Relaxed crystal structures

BiZr2O2 (I4/mmm), relaxed in r2SCAN:
{"group": "I4/mmm", "cell": {"a": 3.762, "c": 11.509}, "sites": [["Bi", "2a", 0, 0, 0], ["Zr", "4e", 0, 0, 0.3476], ["O", "4d", 0, 0.5, 0.25]]}

ZrCo2Si2 (I4/mmm), relaxed in PBEsol:
{"group": "I4/mmm", "cell": {"a": 3.704, "c": 9.581}, "sites": [["Zr", "2a", 0, 0, 0], ["Co", "4d", 0, 0.5, 0.25], ["Si", "4e", 0, 0, 0.3777]]}

ZrRh2Si2 (I4/mmm), relaxed in r2SCAN:
{"group": "I4/mmm", "cell": {"a": 3.921, "c": 9.9}, "sites": [["Zr", "2a", 0, 0, 0], ["Rh", "4d", 0, 0.5, 0.25], ["Si", "4e", 0, 0, 0.383]]}

ZrNi2B2 (I4/mmm), relaxed in r2SCAN:
{"group": "I4/mmm", "cell": {"a": 3.433, "c": 8.732}, "sites": [["Zr", "2a", 0, 0, 0], ["Ni", "4d", 0, 0.5, 0.25], ["B", "4e", 0, 0, 0.3976]]}

ZrPd2Si2 (I4/mmm), relaxed in r2SCAN:
{"group": "I4/mmm", "cell": {"a": 3.934, "c": 10.208}, "sites": [["Zr", "2a", 0, 0, 0], ["Pd", "4d", 0, 0.5, 0.25], ["Si", "4e", 0, 0, 0.3884]]}

ZrPt2Si2 (I4/mmm), relaxed in r2SCAN:
{"group": "I4/mmm", "cell": {"a": 3.988, "c": 10.089}, "sites": [["Zr", "2a", 0, 0, 0], ["Pt", "4d", 0, 0.5, 0.25], ["Si", "4e", 0, 0, 0.388]]}

ZrAg2Si2 (I4/mmm), relaxed in r2SCAN:
{"group": "I4/mmm", "cell": {"a": 3.903, "c": 11.161}, "sites": [["Zr", "2a", 0, 0, 0], ["Ag", "4d", 0, 0.5, 0.25], ["Si", "4e", 0, 0, 0.3996]]}
